Relaxed structures from a DFT study of the reaction Si3H8(g) + H* → SiH3* + Si2H6(g) (exchange with a surface group; the molecule's Si atom gives one of its own H atoms to the leaving group, and takes the surface's) at a surface Si atom on H-covered Si(001)-2×1, strained by −3.0% in its plane

They can include metastable forms and reference structures, such as a clean host or a free molecule. Learned potentials proposed many of the starting structures, and made any amorphous part.

A slab (H56Si115), relaxed in r2SCAN+rVV10 with the first 64 atoms held:
171
Lattice="14.9135 0 0 0 14.9135 0 0 0 27.5" pbc="T T F"
H 1.864 0.753 6
H 5.593 0.753 6
H 9.321 0.753 6
H 13.049 0.753 6
H 1.864 2.975 6
H 5.593 2.975 6
H 9.321 2.975 6
H 13.049 2.975 6
H 1.864 4.482 6
H 5.593 4.482 6
H 9.321 4.482 6
H 13.049 4.482 6
H 1.864 6.704 6
H 5.593 6.704 6
H 9.321 6.704 6
H 13.049 6.704 6
H 1.864 8.21 6
H 5.593 8.21 6
H 9.321 8.21 6
H 13.049 8.21 6
H 1.864 10.432 6
H 5.593 10.432 6
H 9.321 10.432 6
H 13.049 10.432 6
H 1.864 11.938 6
H 5.593 11.938 6
H 9.321 11.938 6
H 13.049 11.938 6
H 1.864 14.16 6
H 5.593 14.16 6
H 9.321 14.16 6
H 13.049 14.16 6
Si 1.864 1.864 6.993
Si 5.593 1.864 6.993
Si 9.321 1.864 6.993
Si 13.049 1.864 6.993
Si 1.864 5.593 6.993
Si 5.593 5.593 6.993
Si 9.321 5.593 6.993
Si 13.049 5.593 6.993
Si 1.864 9.321 6.993
Si 5.593 9.321 6.993
Si 9.321 9.321 6.993
Si 13.049 9.321 6.993
Si 1.864 13.049 6.993
Si 5.593 13.049 6.993
Si 9.321 13.049 6.993
Si 13.049 13.049 6.993
Si 0 1.864 8.38
Si 3.728 1.864 8.38
Si 7.457 1.864 8.38
Si 11.185 1.864 8.38
Si 0 5.593 8.38
Si 3.728 5.593 8.38
Si 7.457 5.593 8.38
Si 11.185 5.593 8.38
Si 0 9.321 8.38
Si 3.728 9.321 8.38
Si 7.457 9.321 8.38
Si 11.185 9.321 8.38
Si 0 13.049 8.38
Si 3.728 13.049 8.38
Si 7.457 13.049 8.38
Si 11.185 13.049 8.38
Si 3.76 0 9.767
Si 7.424 0 9.768
Si 11.217 0 9.766
Si 14.882 0 9.767
Si 3.762 3.729 9.769
Si 7.423 3.729 9.769
Si 11.214 3.728 9.765
Si 14.884 3.728 9.766
Si 3.761 7.456 9.77
Si 7.423 7.457 9.77
Si 11.214 7.456 9.767
Si 14.885 7.457 9.768
Si 3.762 11.185 9.769
Si 7.423 11.185 9.769
Si 11.216 11.187 9.764
Si 14.885 11.186 9.766
Si 1.864 -0.001 11.081
Si 9.322 -0.001 11.08
Si 1.866 3.728 11.082
Si 9.319 3.729 11.082
Si 1.866 7.456 11.086
Si 9.319 7.456 11.085
Si 1.866 11.184 11.083
Si 9.321 11.187 11.079
Si 5.592 -0.001 11.231
Si 13.049 0 11.226
Si 5.592 3.733 11.236
Si 13.049 3.723 11.22
Si 5.592 7.456 11.236
Si 13.049 7.456 11.224
Si 5.591 11.182 11.235
Si 13.05 11.192 11.219
Si 1.864 1.863 12.435
Si 9.324 1.863 12.432
Si 1.868 5.59 12.439
Si 9.317 5.591 12.44
Si 1.869 9.322 12.44
Si 9.323 9.325 12.432
Si 1.864 13.049 12.435
Si 9.321 13.05 12.435
Si 13.049 1.863 12.649
Si 13.048 5.585 12.637
Si 13.05 9.329 12.635
Si 13.049 13.051 12.649
Si 5.59 1.865 12.654
Si 5.59 5.597 12.668
Si 5.589 9.318 12.664
Si 5.592 13.048 12.656
Si 0.088 1.863 13.936
Si 3.636 1.864 13.941
Si 7.549 1.862 13.932
Si 11.097 1.864 13.937
Si 0.08 5.584 13.926
Si 11.104 5.584 13.931
Si 0.081 9.329 13.926
Si 7.552 9.328 13.941
Si 11.106 9.33 13.926
Si 0.088 13.05 13.936
Si 3.637 13.048 13.941
Si 7.548 13.05 13.941
Si 11.097 13.051 13.936
Si 3.633 5.592 13.958
Si 7.547 5.592 13.955
Si 3.635 9.32 13.959
Si 0.664 0 15.202
Si 3.059 0 15.205
Si 8.125 0.002 15.203
Si 10.521 0.001 15.202
Si 0.658 3.727 15.201
Si 3.052 3.722 15.212
Si 8.131 3.719 15.203
Si 10.525 3.727 15.206
Si 0.624 7.456 15.184
Si 3.011 7.456 15.205
Si 8.174 7.465 15.182
Si 10.559 7.459 15.186
Si 0.659 11.185 15.202
Si 3.054 11.19 15.212
Si 8.132 11.189 15.208
Si 10.527 11.186 15.201
H 0.082 -0.001 16.577
H 3.637 0 16.581
H 7.546 0.006 16.578
H 11.101 0.002 16.577
H 0.073 3.728 16.574
H 3.621 3.709 16.591
H 7.547 3.684 16.575
H 11.103 3.727 16.581
H 0.038 7.454 16.557
H 3.518 7.453 16.609
H 7.661 7.487 16.581
H 11.126 7.461 16.566
H 0.073 11.184 16.574
H 3.624 11.201 16.591
H 7.559 11.195 16.585
H 11.11 11.184 16.575
H 5.635 5.727 16.656
H 5.575 9.133 16.772
Si 5.735 6.203 18.065
Si 5.723 8.552 18.133
H 8.871 5.672 18.211
H 6.997 9.057 18.71
H 4.549 5.675 18.797
H 4.603 9.044 18.977
Si 7.687 5.374 19.059
H 7.619 3.906 19.278
H 7.879 6.039 20.375

A slab (H56Si115), relaxed in r2SCAN+rVV10 with the first 64 atoms held:
171
Lattice="14.9135 0 0 0 14.9135 0 0 0 27.5" pbc="T T F"
H 1.864 0.753 6
H 5.593 0.753 6
H 9.321 0.753 6
H 13.049 0.753 6
H 1.864 2.975 6
H 5.593 2.975 6
H 9.321 2.975 6
H 13.049 2.975 6
H 1.864 4.482 6
H 5.593 4.482 6
H 9.321 4.482 6
H 13.049 4.482 6
H 1.864 6.704 6
H 5.593 6.704 6
H 9.321 6.704 6
H 13.049 6.704 6
H 1.864 8.21 6
H 5.593 8.21 6
H 9.321 8.21 6
H 13.049 8.21 6
H 1.864 10.432 6
H 5.593 10.432 6
H 9.321 10.432 6
H 13.049 10.432 6
H 1.864 11.938 6
H 5.593 11.938 6
H 9.321 11.938 6
H 13.049 11.938 6
H 1.864 14.16 6
H 5.593 14.16 6
H 9.321 14.16 6
H 13.049 14.16 6
Si 1.864 1.864 6.993
Si 5.593 1.864 6.993
Si 9.321 1.864 6.993
Si 13.049 1.864 6.993
Si 1.864 5.593 6.993
Si 5.593 5.593 6.993
Si 9.321 5.593 6.993
Si 13.049 5.593 6.993
Si 1.864 9.321 6.993
Si 5.593 9.321 6.993
Si 9.321 9.321 6.993
Si 13.049 9.321 6.993
Si 1.864 13.049 6.993
Si 5.593 13.049 6.993
Si 9.321 13.049 6.993
Si 13.049 13.049 6.993
Si 0 1.864 8.38
Si 3.728 1.864 8.38
Si 7.457 1.864 8.38
Si 11.185 1.864 8.38
Si 0 5.593 8.38
Si 3.728 5.593 8.38
Si 7.457 5.593 8.38
Si 11.185 5.593 8.38
Si 0 9.321 8.38
Si 3.728 9.321 8.38
Si 7.457 9.321 8.38
Si 11.185 9.321 8.38
Si 0 13.049 8.38
Si 3.728 13.049 8.38
Si 7.457 13.049 8.38
Si 11.185 13.049 8.38
Si 3.762 -0.001 9.766
Si 7.425 0 9.767
Si 11.216 -0.001 9.766
Si 14.881 -0.001 9.765
Si 3.761 3.73 9.77
Si 7.423 3.73 9.769
Si 11.215 3.729 9.768
Si 14.884 3.73 9.768
Si 3.76 7.455 9.77
Si 7.424 7.456 9.77
Si 11.216 7.456 9.768
Si 14.884 7.456 9.769
Si 3.762 11.185 9.767
Si 7.425 11.185 9.767
Si 11.217 11.186 9.765
Si 14.883 11.186 9.766
Si 9.322 -0.001 11.08
Si 1.865 3.734 11.086
Si 9.319 3.731 11.084
Si 1.865 7.453 11.086
Si 9.32 7.454 11.084
Si 1.865 11.187 11.078
Si 9.322 11.186 11.08
Si 1.864 14.911 11.076
Si 5.593 0 11.228
Si 13.049 -0.001 11.225
Si 5.592 3.733 11.235
Si 13.05 3.729 11.226
Si 5.592 7.453 11.235
Si 13.05 7.456 11.228
Si 5.593 11.184 11.23
Si 13.049 11.188 11.224
Si 1.864 1.861 12.426
Si 9.323 1.863 12.432
Si 9.314 5.592 12.444
Si 1.865 9.323 12.43
Si 9.324 9.322 12.431
Si 9.321 13.049 12.435
Si 1.864 13.05 12.433
Si 1.866 5.594 12.451
Si 13.048 1.862 12.645
Si 13.049 9.325 12.643
Si 13.049 13.05 12.65
Si 5.594 1.864 12.65
Si 5.59 5.594 12.67
Si 13.05 5.591 12.651
Si 5.593 9.32 12.654
Si 5.593 13.049 12.653
Si 0.088 1.86 13.926
Si 3.637 1.861 13.929
Si 7.549 1.861 13.933
Si 11.098 1.863 13.935
Si 0.084 5.592 13.948
Si 11.098 5.591 13.937
Si 0.087 9.327 13.927
Si 3.636 9.323 13.936
Si 7.55 9.323 13.934
Si 11.1 9.325 13.933
Si 7.547 13.048 13.94
Si 11.096 13.049 13.937
Si 0.089 13.051 13.936
Si 3.638 13.05 13.938
Si 3.638 5.596 13.966
Si 7.544 5.593 13.961
Si 0.665 0.002 15.199
Si 3.06 0.002 15.2
Si 8.125 0 15.202
Si 10.521 0 15.202
Si 0.655 3.716 15.202
Si 3.05 3.714 15.203
Si 8.131 3.717 15.206
Si 10.525 3.726 15.202
Si 0.648 7.468 15.202
Si 3.042 7.472 15.211
Si 8.143 7.467 15.202
Si 10.534 7.46 15.198
Si 0.665 11.186 15.199
Si 3.06 11.187 15.201
Si 8.126 11.184 15.203
Si 10.521 11.185 15.202
H 0.085 0.007 16.574
H 3.64 0.007 16.576
H 7.547 0.002 16.577
H 11.1 0.002 16.577
H 0.067 3.688 16.572
H 3.628 3.674 16.577
H 7.563 3.68 16.584
H 11.106 3.723 16.577
H 0.06 7.492 16.573
H 3.6 7.511 16.594
H 7.59 7.506 16.587
H 11.112 7.463 16.574
H 0.079 11.188 16.571
H 3.643 11.189 16.575
H 7.546 11.18 16.578
H 11.102 11.185 16.577
H 5.586 5.655 16.753
H 1.778 5.563 17.504
Si 5.765 5.898 18.208
H 5.612 7.353 18.468
H 7.141 5.491 18.592
Si 2.018 5.541 18.97
H 4.236 3.266 19.125
Si 4.157 4.72 19.431
H 1.906 6.932 19.477
H 0.957 4.715 19.602
H 4.43 4.897 20.884

A slab (H56Si115), relaxed in r2SCAN+rVV10 with the first 64 atoms held:
171
Lattice="14.9135 0 0 0 14.9135 0 0 0 27.5" pbc="T T F"
H 1.864 0.753 6
H 5.593 0.753 6
H 9.321 0.753 6
H 13.049 0.753 6
H 1.864 2.975 6
H 5.593 2.975 6
H 9.321 2.975 6
H 13.049 2.975 6
H 1.864 4.482 6
H 5.593 4.482 6
H 9.321 4.482 6
H 13.049 4.482 6
H 1.864 6.704 6
H 5.593 6.704 6
H 9.321 6.704 6
H 13.049 6.704 6
H 1.864 8.21 6
H 5.593 8.21 6
H 9.321 8.21 6
H 13.049 8.21 6
H 1.864 10.432 6
H 5.593 10.432 6
H 9.321 10.432 6
H 13.049 10.432 6
H 1.864 11.938 6
H 5.593 11.938 6
H 9.321 11.938 6
H 13.049 11.938 6
H 1.864 14.16 6
H 5.593 14.16 6
H 9.321 14.16 6
H 13.049 14.16 6
Si 1.864 1.864 6.993
Si 5.593 1.864 6.993
Si 9.321 1.864 6.993
Si 13.049 1.864 6.993
Si 1.864 5.593 6.993
Si 5.593 5.593 6.993
Si 9.321 5.593 6.993
Si 13.049 5.593 6.993
Si 1.864 9.321 6.993
Si 5.593 9.321 6.993
Si 9.321 9.321 6.993
Si 13.049 9.321 6.993
Si 1.864 13.049 6.993
Si 5.593 13.049 6.993
Si 9.321 13.049 6.993
Si 13.049 13.049 6.993
Si 0 1.864 8.38
Si 3.728 1.864 8.38
Si 7.457 1.864 8.38
Si 11.185 1.864 8.38
Si 0 5.593 8.38
Si 3.728 5.593 8.38
Si 7.457 5.593 8.38
Si 11.185 5.593 8.38
Si 0 9.321 8.38
Si 3.728 9.321 8.38
Si 7.457 9.321 8.38
Si 11.185 9.321 8.38
Si 0 13.049 8.38
Si 3.728 13.049 8.38
Si 7.457 13.049 8.38
Si 11.185 13.049 8.38
Si 3.76 0 9.767
Si 7.425 0 9.768
Si 11.217 -0.001 9.768
Si 14.882 0 9.768
Si 3.759 3.728 9.766
Si 7.424 3.729 9.765
Si 11.22 3.728 9.765
Si 14.883 3.728 9.767
Si 3.76 7.457 9.768
Si 7.425 7.457 9.768
Si 11.217 7.457 9.768
Si 14.882 7.457 9.768
Si 3.76 11.185 9.769
Si 7.426 11.185 9.769
Si 11.215 11.185 9.77
Si 14.88 11.185 9.769
Si 1.864 0 11.082
Si 1.865 3.728 11.083
Si 9.323 3.729 11.074
Si 1.864 7.457 11.082
Si 9.321 7.458 11.082
Si 1.864 11.185 11.082
Si 9.32 11.185 11.088
Si 9.321 14.912 11.082
Si 5.592 0 11.229
Si 13.049 -0.001 11.229
Si 5.591 3.728 11.225
Si 13.051 3.728 11.227
Si 5.593 7.457 11.229
Si 13.049 7.458 11.23
Si 5.593 11.185 11.231
Si 13.047 11.185 11.232
Si 1.865 1.864 12.436
Si 9.324 1.867 12.427
Si 1.865 5.593 12.436
Si 9.323 5.59 12.428
Si 1.863 9.321 12.436
Si 9.32 9.319 12.442
Si 1.863 13.049 12.436
Si 9.319 13.051 12.441
Si 5.591 1.866 12.649
Si 5.592 5.591 12.649
Si 13.051 1.864 12.65
Si 13.051 5.592 12.65
Si 5.593 9.32 12.654
Si 13.047 9.321 12.656
Si 13.047 13.05 12.656
Si 5.593 13.05 12.654
Si 0.09 1.864 13.939
Si 3.64 1.864 13.939
Si 7.548 1.87 13.926
Si 11.096 1.866 13.932
Si 0.09 5.593 13.939
Si 3.64 5.593 13.939
Si 7.548 5.587 13.929
Si 11.096 5.591 13.932
Si 0.089 9.321 13.94
Si 3.638 9.321 13.94
Si 7.544 9.316 13.946
Si 11.094 9.319 13.948
Si 0.089 13.049 13.941
Si 3.638 13.049 13.94
Si 7.544 13.054 13.946
Si 11.094 13.051 13.947
Si 0.667 0 15.205
Si 3.063 0 15.204
Si 8.121 0.014 15.199
Si 10.518 0.009 15.204
Si 0.667 3.728 15.204
Si 3.062 3.729 15.204
Si 8.126 3.727 15.2
Si 10.52 3.728 15.198
Si 8.122 7.443 15.2
Si 10.518 7.448 15.205
Si 0.667 7.456 15.205
Si 3.063 7.457 15.204
Si 0.667 11.185 15.205
Si 3.063 11.185 15.205
Si 8.121 11.185 15.204
Si 10.518 11.186 15.211
H 0.088 0.001 16.58
H 3.643 0 16.579
H 11.103 0.025 16.577
H 7.527 0.051 16.567
H 0.088 3.728 16.579
H 3.641 3.729 16.579
H 7.55 3.722 16.578
H 11.1 3.729 16.574
H 7.529 7.409 16.568
H 11.103 7.432 16.577
H 0.088 7.455 16.58
H 3.643 7.457 16.579
H 0.088 11.185 16.581
H 3.643 11.186 16.58
H 7.524 11.183 16.572
H 11.102 11.187 16.584
H 9.337 9.286 17.587
H 9.323 13.106 17.583
H 7.165 9.27 18.635
H 7.14 13.086 18.608
Si 8.627 9.28 18.892
Si 8.599 13.105 18.881
H 8.994 8.034 19.615
H 8.934 14.363 19.599
Si 9.213 11.201 20.088
H 10.681 11.213 20.331
H 8.526 11.198 21.408

A slab (H50Si113), relaxed in r2SCAN+rVV10 with the first 64 atoms held:
163
Lattice="14.9135 0 0 0 14.9135 0 0 0 27.5" pbc="T T F"
H 1.864 0.753 6
H 5.593 0.753 6
H 9.321 0.753 6
H 13.049 0.753 6
H 1.864 2.975 6
H 5.593 2.975 6
H 9.321 2.975 6
H 13.049 2.975 6
H 1.864 4.482 6
H 5.593 4.482 6
H 9.321 4.482 6
H 13.049 4.482 6
H 1.864 6.704 6
H 5.593 6.704 6
H 9.321 6.704 6
H 13.049 6.704 6
H 1.864 8.21 6
H 5.593 8.21 6
H 9.321 8.21 6
H 13.049 8.21 6
H 1.864 10.432 6
H 5.593 10.432 6
H 9.321 10.432 6
H 13.049 10.432 6
H 1.864 11.938 6
H 5.593 11.938 6
H 9.321 11.938 6
H 13.049 11.938 6
H 1.864 14.16 6
H 5.593 14.16 6
H 9.321 14.16 6
H 13.049 14.16 6
Si 1.864 1.864 6.993
Si 5.593 1.864 6.993
Si 9.321 1.864 6.993
Si 13.049 1.864 6.993
Si 1.864 5.593 6.993
Si 5.593 5.593 6.993
Si 9.321 5.593 6.993
Si 13.049 5.593 6.993
Si 1.864 9.321 6.993
Si 5.593 9.321 6.993
Si 9.321 9.321 6.993
Si 13.049 9.321 6.993
Si 1.864 13.049 6.993
Si 5.593 13.049 6.993
Si 9.321 13.049 6.993
Si 13.049 13.049 6.993
Si 0 1.864 8.38
Si 3.728 1.864 8.38
Si 7.457 1.864 8.38
Si 11.185 1.864 8.38
Si 0 5.593 8.38
Si 3.728 5.593 8.38
Si 7.457 5.593 8.38
Si 11.185 5.593 8.38
Si 0 9.321 8.38
Si 3.728 9.321 8.38
Si 7.457 9.321 8.38
Si 11.185 9.321 8.38
Si 0 13.049 8.38
Si 3.728 13.049 8.38
Si 7.457 13.049 8.38
Si 11.185 13.049 8.38
Si 3.76 0 9.767
Si 7.424 0 9.768
Si 11.217 0 9.767
Si 14.882 0 9.768
Si 3.762 3.729 9.768
Si 7.424 3.728 9.768
Si 11.215 3.729 9.767
Si 14.883 3.728 9.767
Si 3.76 7.456 9.769
Si 7.424 7.456 9.769
Si 11.216 7.456 9.767
Si 14.882 7.457 9.768
Si 3.762 11.185 9.769
Si 7.425 11.185 9.768
Si 11.217 11.186 9.766
Si 14.884 11.186 9.767
Si 1.865 -0.001 11.082
Si 9.321 0 11.082
Si 1.865 3.729 11.082
Si 9.32 3.728 11.082
Si 1.865 7.457 11.081
Si 9.32 7.455 11.082
Si 1.865 11.186 11.082
Si 9.322 11.188 11.08
Si 5.592 0 11.23
Si 13.049 0 11.228
Si 5.594 3.73 11.231
Si 13.049 3.727 11.226
Si 5.592 7.455 11.232
Si 13.049 7.456 11.228
Si 5.594 11.184 11.232
Si 13.05 11.189 11.225
Si 1.864 1.864 12.433
Si 9.321 1.864 12.435
Si 1.863 5.593 12.435
Si 9.317 5.592 12.436
Si 1.865 9.321 12.435
Si 9.321 9.323 12.43
Si 1.864 13.049 12.436
Si 9.322 13.05 12.436
Si 13.047 5.589 12.648
Si 13.049 9.324 12.646
Si 5.591 1.864 12.653
Si 13.049 1.864 12.651
Si 5.593 5.593 12.659
Si 5.592 9.318 12.657
Si 5.592 13.049 12.653
Si 13.049 13.05 12.652
Si 0.088 1.863 13.936
Si 3.637 1.864 13.939
Si 7.546 1.864 13.937
Si 11.095 1.864 13.939
Si 0.085 5.59 13.935
Si 3.635 5.594 13.942
Si 7.547 5.595 13.948
Si 11.096 5.587 13.935
Si 0.085 9.324 13.933
Si 3.638 9.318 13.944
Si 7.551 9.32 13.937
Si 11.095 9.325 13.932
Si 0.09 13.05 13.939
Si 3.638 13.047 13.94
Si 7.546 13.049 13.939
Si 11.096 13.048 13.939
Si 0.665 0.001 15.203
Si 3.061 0 15.203
Si 8.124 0 15.203
Si 10.519 -0.001 15.203
Si 0.663 3.728 15.203
Si 3.058 3.728 15.205
Si 8.123 3.725 15.205
Si 10.519 3.727 15.205
Si 0.653 7.457 15.196
Si 3.045 7.456 15.205
Si 8.127 7.461 15.217
Si 10.523 7.458 15.189
Si 0.666 11.185 15.203
Si 3.06 11.184 15.206
Si 8.123 11.186 15.202
Si 10.519 11.183 15.205
H 0.087 0.002 16.579
H 3.639 0 16.579
H 7.545 0.004 16.579
H 11.097 0.003 16.579
H 0.083 3.729 16.578
H 3.639 3.73 16.58
H 7.545 3.71 16.58
H 11.099 3.728 16.58
H 0.074 7.457 16.571
H 3.602 7.452 16.587
H 11.097 7.458 16.568
H 0.085 11.183 16.578
H 3.639 11.186 16.582
H 7.539 11.186 16.575
H 11.097 11.178 16.58
Si 7.364 7.52 17.423
H 5.888 7.668 17.486
H 7.756 6.274 18.131
H 7.988 8.675 18.119
